Relaxed point defects in W4Se11In3 (P3)

Each is one defect in a periodic cell, named by the atoms that it adds and removes. Nearby atoms may have rearranged, and its site needn't be the most stable one. Unless it was free, the lattice is the bulk crystal's, which may come from another functional.

One interstitial W atom (In18Se66W25, charge -4), loosely relaxed in r2SCAN+rVV10:
109
Lattice="9.9736 5.7583 0 0 11.5165 0 0 0 22.0185" pbc="T T T"
Se 0.006 3.937 1.808
Se 3.353 3.936 1.803
Se 6.666 3.945 1.796
Se 1.675 6.807 1.791
Se 5.003 6.824 1.786
Se 8.335 6.828 1.806
Se 0.018 9.717 1.775
Se 3.341 9.711 1.78
Se 6.671 9.7 1.8
Se 4.987 12.585 1.798
Se 8.319 12.584 1.785
Se 1.66 1.151 1.87
W 0.006 7.796 3.44
W 3.339 7.792 3.442
W 1.678 10.651 3.449
W 3.389 2.056 3.504
W 1.679 4.882 3.46
W 5.001 4.916 3.455
W 8.339 4.907 3.453
W 6.66 7.771 3.459
W 9.924 7.82 3.514
W 4.994 10.665 3.451
W 8.337 10.677 3.458
W 6.657 13.534 3.453
Se 1.671 1.078 5.109
Se 6.669 3.941 5.109
Se 3.364 3.975 5.139
Se 1.671 6.819 5.086
Se 4.985 6.837 5.112
Se 8.292 6.798 5.142
Se 0.03 9.702 5.11
Se 3.339 9.699 5.116
Se 6.674 9.705 5.1
Se 5.023 12.56 5.134
Se 8.327 12.6 5.108
Se 0.008 3.977 5.153
Se 2.219 3.698 8.446
Se 2.237 7.64 8.442
Se 5.552 9.474 8.426
Se 2.293 11.428 8.438
Se 5.646 5.663 8.485
Se 8.887 7.662 8.502
Se 8.952 11.429 8.468
Se 5.566 13.416 8.51
Se 8.853 15.248 8.47
In 3.359 5.675 9.762
In 6.689 11.431 9.793
In 0.044 11.453 9.803
In 0.038 7.617 9.944
In 3.374 9.524 9.924
In 0.065 3.782 9.997
In 6.676 7.633 9.965
In 3.342 13.352 9.956
In 6.704 15.288 10.012
Se 1.143 9.641 11.644
Se 4.459 3.889 11.719
Se 1.26 5.734 11.667
Se 7.884 5.769 11.742
Se 4.464 7.628 11.726
Se 7.783 9.673 11.701
Se 4.558 11.477 11.666
Se 1.168 1.859 11.757
Se 7.816 13.403 11.796
In 8.904 15.193 13.64
In 2.176 3.637 13.656
In 5.844 5.695 13.687
In 8.722 7.934 13.709
In 5.498 9.344 13.652
In 9.339 11.499 13.73
In 5.393 13.614 13.687
In 2.062 8.036 13.754
In 2.73 11.398 13.823
Se 8.208 4.75 17.042
Se 3.252 7.587 17.029
Se 4.931 10.504 17.034
Se 6.585 13.379 17.05
Se 9.906 13.359 17.026
Se 1.577 4.744 17.059
Se 4.885 4.707 17.062
Se 6.584 7.62 17.05
Se 9.903 7.604 17.073
Se 8.243 10.471 17.056
Se 3.255 13.368 17.083
Se 1.578 10.597 17.229
W 3.206 3.766 18.719
W 4.915 6.644 18.689
W 8.232 6.627 18.713
W 1.589 6.658 18.717
W 3.346 9.482 18.688
W 6.569 9.539 18.712
W 9.93 9.517 18.709
W 4.94 12.378 18.709
W 8.252 12.409 18.691
W 9.806 15.239 18.698
W 6.573 15.292 18.715
W 1.584 1.107 18.821
Se 1.577 4.74 20.404
Se 4.897 4.739 20.353
Se 3.285 7.578 20.366
Se 6.559 7.612 20.358
Se 4.913 10.488 20.389
Se 8.246 10.496 20.35
Se 9.879 13.341 20.375
Se 6.603 13.363 20.357
Se 8.233 16.247 20.388
Se 1.592 10.161 20.477
Se 9.72 7.667 20.581
Se 3.427 13.415 20.563
W 1.588 12.225 21.506

One interstitial W atom (In18Se66W25, charge +1, atomic moments summing to 0.7 μB), loosely relaxed in r2SCAN+rVV10:
109
Lattice="9.9736 5.7583 0 0 11.5165 0 0 0 22.0185" pbc="T T T"
Se 1.453 0.96 1.638
Se 3.124 3.84 1.628
Se 6.453 3.838 1.625
Se 1.458 6.719 1.634
Se 4.784 6.73 1.632
Se 8.11 6.722 1.642
Se 3.124 9.6 1.64
Se 6.45 9.599 1.643
Se 9.77 9.595 1.643
Se 4.783 12.468 1.633
Se 8.108 12.473 1.639
Se 9.776 15.354 1.636
W 3.122 1.914 3.282
W 1.46 4.803 3.288
W 4.795 4.805 3.275
W 8.108 4.795 3.287
W 3.115 7.681 3.29
W 6.443 7.682 3.295
W 9.771 7.678 3.302
W 1.462 10.56 3.293
W 4.786 10.555 3.297
W 8.109 10.558 3.299
W 6.439 13.439 3.285
W 9.771 13.435 3.291
Se 3.141 3.842 4.91
Se 6.447 3.837 4.944
Se 4.774 6.72 4.938
Se 8.102 6.709 4.945
Se 4.78 12.477 4.946
Se 8.098 12.487 4.941
Se 9.774 15.355 4.938
Se 1.465 0.961 4.955
Se 1.459 6.717 4.954
Se 3.122 9.596 4.954
Se 6.45 9.597 4.958
Se 9.779 9.602 4.954
Se 9.374 7.673 8.148
Se 2.496 3.748 8.18
Se 5.925 5.793 8.209
Se 9.082 11.682 8.266
Se 5.83 13.387 8.464
Se 9.34 15.403 8.525
Se 2.617 7.829 8.707
Se 5.729 9.584 8.778
Se 2.802 11.219 8.77
In 0.267 4.005 9.525
In 3.654 5.638 9.513
In 7.212 7.651 9.562
In 7.002 15.397 9.662
In 0.287 7.631 9.947
In 0.131 0.193 9.975
In 3.701 2.287 9.97
In 7.023 11.561 9.951
In 3.938 9.065 10.663
W 2.668 11.496 11.024
Se 4.841 4.157 11.503
Se 1.509 5.613 11.479
Se 8.313 9.467 11.481
Se 7.924 5.852 11.552
Se 8.154 13.378 11.782
Se 1.314 9.702 12.25
Se 4.887 11.73 12.259
Se 1.725 1.665 12.985
Se 4.611 7.913 12.971
In 9.296 11.416 13.588
In 2.933 4.107 13.711
In 8.964 7.586 13.664
In 5.826 13.981 13.733
In 8.885 15.498 13.737
In 2.041 7.268 13.918
In 6.53 9.794 13.851
In 6.144 5.796 14.097
In 2.945 10.981 14.421
Se 3.135 1.911 17.117
Se 1.463 4.787 17.122
Se 4.794 4.787 17.133
Se 8.114 4.789 17.142
Se 3.136 7.671 17.113
Se 6.46 7.673 17.127
Se 9.786 7.672 17.129
Se 1.436 10.542 17.142
Se 4.818 10.544 17.133
Se 8.121 10.544 17.144
Se 6.467 13.419 17.139
Se 9.766 13.427 17.127
W 1.472 0.951 18.781
W 3.13 3.829 18.78
W 6.453 3.828 18.79
W 1.469 6.711 18.771
W 4.798 6.708 18.78
W 8.121 6.71 18.785
W 3.132 9.59 18.768
W 6.466 9.582 18.799
W 9.783 9.587 18.789
W 4.796 12.465 18.78
W 8.124 12.458 18.797
W 9.767 15.336 18.8
Se 3.133 1.91 20.437
Se 1.474 4.795 20.437
Se 4.787 4.791 20.441
Se 3.131 7.673 20.427
Se 6.456 7.661 20.447
Se 9.787 7.665 20.443
Se 1.471 10.545 20.438
Se 4.789 10.545 20.44
Se 6.453 13.422 20.445
Se 9.787 13.417 20.449
Se 8.11 4.792 20.451
Se 8.125 10.541 20.458

One interstitial W atom (In18Se66W25, charge +3, atomic moments summing to 0.8 μB), loosely relaxed in r2SCAN+rVV10:
109
Lattice="9.9736 5.7583 0 0 11.5165 0 0 0 22.0185" pbc="T T T"
Se 3.328 3.822 1.716
Se 1.639 6.687 1.698
Se 4.975 6.69 1.711
Se 8.306 6.678 1.715
Se 3.318 9.578 1.69
Se 6.65 9.567 1.704
Se 9.962 9.573 1.707
Se 1.655 12.466 1.704
Se 4.986 12.453 1.72
Se 8.283 12.46 1.716
Se 9.961 15.339 1.71
Se 6.64 15.332 1.768
W 3.294 7.664 3.348
W 1.65 4.77 3.364
W 4.96 4.793 3.396
W 6.647 7.652 3.364
W 9.96 7.658 3.366
W 1.666 10.542 3.352
W 4.98 10.516 3.359
W 8.305 10.535 3.366
W 3.312 13.42 3.369
W 6.637 13.395 3.404
W 9.959 13.411 3.36
W 8.323 16.298 3.396
Se 3.301 3.816 5.035
Se 1.646 6.687 5.011
Se 4.953 6.737 4.999
Se 8.309 6.707 5.036
Se 0.035 9.57 5.004
Se 3.313 9.571 5.017
Se 6.653 9.568 5.018
Se 9.965 9.572 5.026
Se 4.957 12.417 5.008
Se 8.314 12.444 5.032
Se 1.649 12.46 5.016
Se 6.638 3.834 5.074
W 6.631 15.339 7.768
Se 5.508 5.895 8.139
Se 5.447 13.345 8.145
Se 8.977 15.424 8.15
Se 2.205 7.686 8.426
Se 8.883 11.477 8.441
Se 2.183 3.814 8.501
Se 5.56 9.549 8.465
Se 2.145 11.536 8.504
Se 8.852 7.646 8.645
In 3.321 9.613 9.832
In 3.288 5.777 9.886
In 0.006 7.657 9.866
In 6.716 11.459 9.879
In 3.189 1.951 9.991
In 0.002 3.882 10.007
In 0.033 0.07 10.114
In 6.669 7.751 10.073
In 6.656 3.897 10.494
Se 4.532 11.713 11.574
Se 1.142 5.853 11.748
Se 4.445 7.788 11.703
Se 7.861 13.387 11.69
Se 4.338 3.971 11.762
Se 1.149 9.705 11.756
Se 1.099 2.006 11.924
Se 7.785 5.826 11.929
Se 7.777 9.7 11.855
In 5.429 9.781 13.616
In 2.227 7.742 13.694
In 2.441 11.53 13.657
In 5.558 13.533 13.709
In 2.183 3.933 13.842
In 5.424 5.909 13.811
In 8.974 11.564 13.834
In 8.962 15.224 13.786
In 8.824 7.845 13.893
Se 0.023 1.893 17.128
Se 1.66 4.783 17.135
Se 4.984 4.76 17.121
Se 0.009 7.648 17.117
Se 3.338 7.65 17.122
Se 6.651 7.654 17.112
Se 1.662 10.524 17.113
Se 4.991 10.536 17.123
Se 8.309 10.517 17.125
Se 3.329 13.41 17.113
Se 6.666 13.405 17.119
Se 8.313 16.299 17.114
W 0.004 3.811 18.779
W 3.325 3.808 18.776
W 1.671 6.699 18.779
W 4.998 6.684 18.771
W 8.318 6.696 18.768
W 0.001 9.57 18.768
W 3.33 9.571 18.77
W 6.648 9.567 18.776
W 1.678 12.441 18.774
W 8.323 12.442 18.772
W 4.995 12.454 18.771
W 6.657 15.328 18.768
Se 0.01 1.888 20.43
Se 1.665 4.775 20.436
Se 4.993 4.766 20.428
Se 6.654 7.648 20.43
Se 0.003 7.655 20.431
Se 3.338 7.652 20.43
Se 1.664 10.524 20.429
Se 4.988 10.535 20.43
Se 8.312 10.527 20.434
Se 3.332 13.408 20.433
Se 6.66 13.41 20.427
Se 8.314 16.293 20.425

One interstitial W atom (In18Se66W25, charge +5, atomic moments summing to 0.8 μB), loosely relaxed in r2SCAN+rVV10:
109
Lattice="9.9736 5.7583 0 0 11.5165 0 0 0 22.0185" pbc="T T T"
Se 3.306 3.8 1.734
Se 1.632 6.655 1.726
Se 4.965 6.658 1.726
Se 8.288 6.668 1.72
Se 3.297 9.529 1.719
Se 6.621 9.545 1.717
Se 9.94 9.559 1.711
Se 1.623 12.422 1.722
Se 4.968 12.412 1.725
Se 8.275 12.44 1.725
Se 6.64 15.306 1.72
Se 9.966 15.306 1.728
W 3.294 13.377 3.34
W 1.609 4.737 3.384
W 5 4.742 3.384
W 3.293 7.611 3.383
W 6.624 7.624 3.373
W 9.93 7.657 3.371
W 1.658 10.498 3.386
W 4.944 10.477 3.374
W 8.274 10.519 3.374
W 6.614 13.408 3.386
W 9.946 13.386 3.377
W 8.301 16.267 3.38
Se 1.622 0.936 5.02
Se 3.312 3.773 5.021
Se 1.624 6.657 5.033
Se 4.968 6.669 5.034
Se 8.283 6.667 5.032
Se 3.303 9.518 5.049
Se 6.629 9.539 5.023
Se 9.919 9.559 5.046
Se 4.933 12.404 5.025
Se 8.279 12.44 5.028
Se 9.964 15.301 5.036
Se 6.654 15.316 5.054
W 3.363 1.969 7.015
Se 5.464 13.618 8.182
Se 2.24 3.784 8.332
Se 2.276 11.65 8.333
Se 2.274 7.717 8.402
Se 5.591 9.614 8.417
Se 8.883 11.517 8.376
Se 8.819 15.428 8.543
Se 5.597 5.749 8.577
Se 8.873 7.681 8.573
In 0.03 7.693 9.77
In 3.401 9.629 9.823
In 6.706 11.536 9.843
In 3.398 5.906 9.947
In 9.923 5.82 10.039
In 6.642 7.764 9.993
In 9.895 9.654 9.952
In 3.255 2.055 10.167
In 6.733 4.013 10.172
Se 1.179 5.834 11.547
Se 4.517 11.638 11.519
Se 1.252 9.807 11.633
Se 7.769 13.492 11.661
Se 1.09 2.055 11.847
Se 4.464 3.936 11.756
Se 4.488 7.82 11.827
Se 7.763 9.761 11.776
Se 7.792 5.864 12.002
In 2.154 7.794 13.639
In 9.06 15.289 13.611
In 5.514 9.821 13.686
In 2.419 11.625 13.669
In 8.958 11.63 13.707
In 5.559 13.423 13.689
In 2.222 4.009 13.755
In 5.45 5.9 13.826
In 8.795 7.907 13.841
Se 0.014 1.873 17.148
Se 0.001 7.633 17.138
Se 3.328 7.632 17.139
Se 6.647 7.634 17.132
Se 1.658 10.507 17.138
Se 4.983 10.521 17.149
Se 8.307 10.509 17.14
Se 3.325 13.395 17.142
Se 6.659 13.393 17.148
Se 8.308 16.274 17.133
Se 4.981 4.74 17.151
Se 1.658 4.761 17.156
W 3.321 3.791 18.805
W 1.664 6.68 18.799
W 4.99 6.668 18.792
W 8.314 6.675 18.789
W 3.325 9.552 18.793
W 6.647 9.551 18.794
W 9.972 9.552 18.798
W 1.672 12.426 18.798
W 4.989 12.438 18.799
W 8.319 12.428 18.796
W 6.654 15.312 18.798
W 9.97 15.31 18.791
Se 0.001 1.872 20.445
Se 3.33 7.633 20.446
Se 6.649 7.631 20.442
Se 1.66 10.507 20.445
Se 4.984 10.514 20.446
Se 8.307 10.509 20.448
Se 6.654 13.392 20.448
Se 9.972 13.395 20.449
Se 8.311 16.277 20.445
Se 1.656 4.759 20.452
Se 4.987 4.753 20.45
Se 3.324 13.39 20.455

One interstitial W atom (In18Se66W25, charge -1, atomic moments summing to 0.8 μB), loosely relaxed in r2SCAN+rVV10:
109
Lattice="9.9736 5.7583 0 0 11.5165 0 0 0 22.0185" pbc="T T T"
Se 1.695 1.011 1.687
Se 0.032 3.882 1.689
Se 3.368 3.888 1.682
Se 6.689 3.888 1.688
Se 1.697 6.76 1.683
Se 5.025 6.771 1.688
Se 8.347 6.762 1.693
Se 0.04 9.647 1.687
Se 3.361 9.642 1.683
Se 6.693 9.642 1.688
Se 5.023 12.519 1.682
Se 8.346 12.524 1.686
W 0.032 1.965 3.348
W 3.359 1.968 3.336
W 1.699 4.835 3.336
W 8.349 4.842 3.348
W 5.026 4.851 3.34
W 0.035 7.726 3.336
W 3.356 7.726 3.339
W 6.687 7.727 3.347
W 1.705 10.607 3.34
W 5.024 10.594 3.336
W 8.347 10.608 3.346
W 6.681 13.485 3.339
Se 1.701 1.01 5.003
Se 0.034 3.885 5.002
Se 3.372 3.886 4.995
Se 6.681 3.884 5.004
Se 1.693 6.749 4.98
Se 5.018 6.773 4.997
Se 8.345 6.757 5.005
Se 0.052 9.644 4.994
Se 3.363 9.642 5.004
Se 6.69 9.646 5.007
Se 5.016 12.51 4.977
Se 8.345 12.533 4.999
Se 8.661 15.165 8.233
Se 1.909 3.636 8.254
Se 2.061 7.518 8.271
Se 8.577 11.086 8.34
Se 5.436 13.153 8.268
Se 5.384 5.579 8.38
Se 8.656 7.399 8.623
Se 5.3 9.327 8.618
Se 2.034 11.287 8.565
In 9.713 13.106 9.46
In 3.092 5.525 9.646
In 3.301 1.982 9.681
In 6.464 15.104 9.685
In 9.814 9.347 9.944
In 6.435 11.309 9.909
In 6.438 7.424 10.002
In 9.512 16.872 10.041
In 3.131 9.075 10.091
W 2.07 11.411 10.969
Se 4.277 3.712 11.527
Se 0.959 5.775 11.467
Se 7.746 13.361 11.461
Se 7.501 5.543 11.87
Se 4.265 7.421 11.89
Se 7.646 9.494 11.931
Se 0.905 1.93 12.033
Se 4.456 11.415 11.978
Se 1.274 10.043 13.091
In 8.795 11.539 13.498
In 2.275 3.968 13.592
In 5.501 13.607 13.589
In 5.375 9.284 13.739
In 2.052 7.341 13.815
In 8.555 7.395 13.759
In 8.544 15.088 13.781
In 5.33 5.518 13.89
In 2.586 12.168 14.214
Se 0.131 2.031 17.143
Se 8.423 4.916 17.143
Se 0.118 7.786 17.14
Se 3.45 7.787 17.148
Se 6.762 7.784 17.142
Se 8.425 10.658 17.147
Se 3.452 2.05 17.182
Se 1.784 4.912 17.156
Se 5.097 4.899 17.178
Se 1.781 10.666 17.152
Se 5.104 10.685 17.15
Se 6.767 13.545 17.155
W 1.785 1.069 18.813
W 0.119 3.948 18.807
W 6.773 3.947 18.814
W 3.435 3.955 18.838
W 1.781 6.834 18.807
W 5.109 6.829 18.814
W 8.433 6.833 18.802
W 0.112 9.706 18.802
W 3.448 9.708 18.803
W 6.762 9.703 18.803
W 5.109 12.592 18.826
W 8.432 12.581 18.803
Se 0.117 2.029 20.463
Se 3.439 2.028 20.485
Se 1.765 4.919 20.474
Se 5.111 4.911 20.479
Se 8.433 4.915 20.462
Se 0.114 7.79 20.46
Se 3.443 7.791 20.464
Se 6.771 7.788 20.465
Se 1.778 10.66 20.46
Se 5.104 10.662 20.468
Se 8.425 10.661 20.459
Se 6.778 13.544 20.472

One interstitial W atom (In18Se66W25, charge -3, atomic moments summing to 1.4 μB), relaxed in r2SCAN+rVV10:
109
Lattice="9.9736 5.7583 0 0 11.5165 0 0 0 22.0185" pbc="T T T"
Se 5 6.735 1.842
Se 8.326 12.495 1.841
Se 0.016 3.838 1.852
Se 3.351 3.839 1.853
Se 6.673 3.854 1.853
Se 1.677 6.718 1.854
Se 8.337 6.733 1.853
Se 0.037 9.617 1.851
Se 3.331 9.615 1.854
Se 6.669 9.611 1.855
Se 4.993 12.49 1.855
Se 1.689 0.982 1.965
W 1.68 4.785 3.513
W 5.001 4.823 3.508
W 0.008 7.696 3.508
W 3.343 7.697 3.509
W 6.664 7.679 3.509
W 4.993 10.569 3.513
W 8.344 10.582 3.508
W 6.66 13.44 3.509
W 8.347 16.33 3.511
W 3.393 1.961 3.555
W 9.937 7.722 3.554
W 1.687 10.523 3.554
Se 1.674 0.986 5.169
Se 0.011 3.874 5.201
Se 3.364 3.878 5.192
Se 6.669 3.852 5.162
Se 1.673 6.717 5.151
Se 4.997 6.741 5.166
Se 8.301 6.711 5.188
Se 0.016 9.595 5.19
Se 3.359 9.591 5.2
Se 6.683 9.611 5.15
Se 5.025 12.468 5.191
Se 8.323 12.5 5.164
Se 2.197 3.752 8.512
Se 5.595 5.669 8.533
Se 2.212 7.629 8.5
Se 8.875 7.657 8.529
Se 5.547 9.499 8.458
Se 2.249 11.439 8.451
Se 8.924 11.441 8.528
Se 5.555 13.428 8.532
Se 8.829 15.259 8.531
In 6.662 11.449 9.843
In 3.34 5.697 9.875
In 3.351 9.545 9.905
In 0.019 11.457 9.854
In 3.321 13.36 9.926
In 0.029 3.78 10.014
In 0.014 7.625 9.979
In 6.658 7.631 9.958
In 6.668 15.304 10.039
Se 1.157 9.678 11.698
Se 4.532 11.526 11.676
Se 1.172 1.899 11.793
Se 4.477 3.926 11.8
Se 1.22 5.786 11.773
Se 7.854 5.816 11.79
Se 4.457 7.7 11.757
Se 7.795 9.682 11.763
Se 7.789 13.463 11.86
In 2.213 3.714 13.691
In 5.69 5.802 13.678
In 2.141 7.846 13.673
In 8.808 7.821 13.71
In 5.519 9.505 13.659
In 2.488 11.436 13.722
In 9.073 11.506 13.701
In 5.4 13.482 13.669
In 8.96 15.297 13.659
Se 1.606 4.837 16.948
Se 8.231 4.808 16.941
Se 4.955 10.564 16.95
Se 0.002 1.898 17.037
Se 3.243 1.903 17.028
Se 4.916 4.773 16.979
Se 3.283 7.683 16.968
Se 6.603 7.684 16.959
Se 8.249 10.54 16.963
Se 1.604 10.586 17.033
Se 6.6 13.44 16.977
Se 9.926 13.447 16.965
W 6.607 3.846 18.635
W 3.211 3.87 18.62
W 1.618 6.724 18.633
W 4.943 6.714 18.611
W 8.244 6.674 18.611
W 3.34 9.611 18.611
W 6.59 9.599 18.634
W 9.96 9.645 18.608
W 4.95 12.426 18.622
W 8.266 12.467 18.611
W 9.853 15.381 18.609
W 1.623 0.955 18.736
Se 1.6 4.816 20.321
Se 4.923 4.805 20.271
Se 8.254 4.811 20.321
Se 3.299 7.678 20.272
Se 6.591 7.668 20.275
Se 4.944 10.555 20.326
Se 8.263 10.566 20.275
Se 6.614 13.427 20.274
Se 9.907 13.443 20.268
Se 3.396 1.987 20.436
Se 9.749 7.784 20.446
Se 1.617 10.382 20.424
W 1.562 0.95 21.558

One interstitial W atom (In18Se66W25, charge -5, atomic moments summing to 0.9 μB), loosely relaxed in r2SCAN+rVV10:
109
Lattice="9.9736 5.7583 0 0 11.5165 0 0 0 22.0185" pbc="T T T"
Se 3.341 3.843 1.85
Se 4.993 6.75 1.838
Se 0.031 9.641 1.839
Se 3.319 9.639 1.844
Se 4.969 12.507 1.849
Se 8.314 12.51 1.837
Se 1.661 1.017 1.942
Se 0.005 3.847 1.853
Se 6.665 3.87 1.852
Se 1.668 6.728 1.854
Se 8.338 6.752 1.852
Se 6.661 9.625 1.857
W 1.672 4.79 3.516
W 4.988 4.838 3.505
W 8.345 4.832 3.509
W 3.335 7.718 3.502
W 6.657 7.688 3.51
W 1.673 10.543 3.547
W 4.979 10.588 3.51
W 8.337 10.599 3.508
W 6.644 13.451 3.506
W 9.97 13.478 3.502
W 3.387 1.977 3.567
W 9.916 7.741 3.569
Se 1.664 6.734 5.142
Se 6.673 9.626 5.147
Se 1.662 1.001 5.173
Se 0 3.898 5.209
Se 3.359 3.898 5.197
Se 6.66 3.865 5.156
Se 8.286 6.72 5.199
Se 4.982 6.757 5.163
Se 0.01 9.611 5.189
Se 3.348 9.609 5.195
Se 5.018 12.479 5.196
Se 8.313 12.52 5.16
Se 2.204 3.741 8.474
Se 5.634 5.684 8.506
Se 2.216 7.657 8.494
Se 8.877 7.671 8.518
Se 5.54 9.497 8.455
Se 2.288 11.439 8.468
Se 8.946 11.45 8.498
Se 5.552 13.444 8.517
Se 8.841 15.266 8.502
In 3.357 5.699 9.81
In 0.034 11.465 9.829
In 6.675 11.458 9.807
In 0.046 3.793 10.014
In 0.016 7.637 9.986
In 6.668 7.647 9.983
In 3.364 9.546 9.964
In 3.334 13.381 9.959
In 6.684 15.311 10.043
Se 1.235 5.759 11.722
Se 4.455 7.666 11.75
Se 1.137 9.679 11.71
Se 7.783 9.681 11.731
Se 4.564 11.515 11.682
Se 1.165 1.886 11.762
Se 4.449 3.93 11.75
Se 7.882 5.792 11.761
Se 7.79 13.424 11.801
In 2.131 3.626 13.716
In 5.834 5.709 13.702
In 2.073 7.921 13.708
In 8.731 7.92 13.729
In 5.478 9.389 13.681
In 9.23 11.479 13.732
In 5.359 13.613 13.694
In 8.86 15.18 13.681
In 2.628 11.411 13.758
Se 8.226 4.804 16.942
Se 4.957 10.556 16.948
Se 3.246 1.897 17.02
Se 1.602 4.82 16.962
Se 4.912 4.763 16.986
Se 9.96 7.65 17.019
Se 3.284 7.659 16.967
Se 6.608 7.676 16.977
Se 8.257 10.528 16.979
Se 1.6 10.586 17.042
Se 6.608 13.43 16.979
Se 9.931 13.433 16.968
W 3.216 3.846 18.632
W 6.609 3.838 18.638
W 1.621 6.715 18.643
W 4.942 6.704 18.621
W 8.262 6.661 18.623
W 3.346 9.59 18.605
W 6.587 9.597 18.643
W 9.962 9.605 18.622
W 4.947 12.418 18.624
W 8.274 12.462 18.619
W 9.843 15.368 18.61
W 1.609 0.981 18.722
Se 1.601 4.801 20.331
Se 4.924 4.791 20.279
Se 8.257 4.796 20.33
Se 3.299 7.671 20.281
Se 6.597 7.662 20.28
Se 4.932 10.548 20.327
Se 8.268 10.552 20.28
Se 6.614 13.416 20.276
Se 9.912 13.438 20.278
Se 1.62 10.385 20.41
Se 3.399 13.477 20.439
Se 9.781 7.737 20.479
W 1.609 12.425 21.579

One interstitial Se atom (In18Se67W24, charge +2), loosely relaxed in r2SCAN+rVV10:
109
Lattice="9.9736 5.7583 0 0 11.5165 0 0 0 22.0185" pbc="T T T"
Se 0.06 3.722 1.679
Se 3.386 3.724 1.692
Se 1.718 6.604 1.681
Se 5.035 6.612 1.688
Se 8.367 6.603 1.689
Se 0.058 9.496 1.685
Se 3.38 9.494 1.692
Se 6.707 9.489 1.683
Se 1.717 12.372 1.696
Se 5.029 12.365 1.689
Se 8.36 12.378 1.673
Se 6.697 15.257 1.684
W 0.049 1.81 3.345
W 1.719 4.679 3.333
W 5.038 4.695 3.346
W 0.054 7.575 3.326
W 3.371 7.574 3.339
W 6.704 7.566 3.333
W 5.046 10.45 3.344
W 1.715 10.454 3.344
W 8.379 10.455 3.322
W 6.687 13.337 3.326
W 8.363 16.199 3.342
W 3.377 13.327 3.353
Se 0.058 3.731 4.991
Se 3.382 3.733 5.004
Se 1.705 6.594 4.972
Se 5.035 6.623 4.988
Se 8.359 6.597 4.992
Se 0.059 9.485 4.996
Se 3.379 9.495 4.993
Se 6.735 9.49 4.967
Se 1.71 12.372 5.005
Se 5.045 12.367 5.005
Se 8.352 12.389 4.953
Se 6.698 15.245 4.999
Se 5.424 9.771 7.963
Se 8.967 11.44 8.022
Se 2.313 7.74 8.078
Se 8.878 7.812 8.32
Se 5.534 5.713 8.353
Se 8.569 15.351 8.452
Se 2.255 3.812 8.693
Se 2.196 11.845 8.748
Se 5.333 13.567 8.878
In 0.054 7.671 9.27
In 6.747 11.523 9.325
In 6.515 7.869 9.416
In 3.315 9.672 9.471
In 9.758 5.79 9.667
In 3.313 5.943 9.776
In 9.898 9.742 9.835
In 6.5 4.025 10.154
In 3.235 2.107 10.498
Se 7.535 9.988 11.323
Se 0.796 6.292 11.439
Se 4.409 8.126 11.379
Se 7.77 6.101 11.618
Se 1.029 9.807 11.56
Se 4.31 4.447 11.903
Se 0.934 2.528 12.225
Se 7.295 13.723 12.431
Se 4.213 12.028 12.611
In 8.802 15.62 13.027
In 1.762 11.75 13.198
In 2.315 7.868 13.408
In 8.816 11.489 13.511
In 5.464 6.348 13.727
In 5.729 9.731 13.657
In 2.05 4.644 13.805
In 8.576 8.04 14.003
In 5.057 14.254 14.313
Se 9.863 17.007 14.857
Se 0.065 7.547 17.237
Se 6.709 13.295 17.249
Se 0.064 1.801 17.281
Se 1.719 4.66 17.26
Se 5.046 4.676 17.268
Se 3.398 7.546 17.257
Se 6.715 7.539 17.256
Se 1.758 10.401 17.287
Se 5.047 10.415 17.255
Se 8.374 10.417 17.254
Se 3.374 13.288 17.254
Se 8.335 16.159 17.3
W 0.061 3.711 18.92
W 3.384 3.7 18.904
W 1.727 6.585 18.9
W 5.051 6.586 18.92
W 8.37 6.583 18.917
W 0.065 9.455 18.91
W 3.404 9.453 18.93
W 6.714 9.462 18.908
W 1.726 12.332 18.92
W 5.049 12.335 18.903
W 8.379 12.338 18.9
W 6.688 15.206 18.926
Se 0.062 1.785 20.573
Se 1.729 4.668 20.564
Se 5.034 4.663 20.575
Se 0.064 7.538 20.559
Se 3.384 7.533 20.574
Se 6.714 7.546 20.572
Se 1.726 10.414 20.577
Se 5.06 10.425 20.572
Se 8.371 10.428 20.567
Se 3.389 13.299 20.564
Se 6.71 13.284 20.565
Se 8.367 16.172 20.571
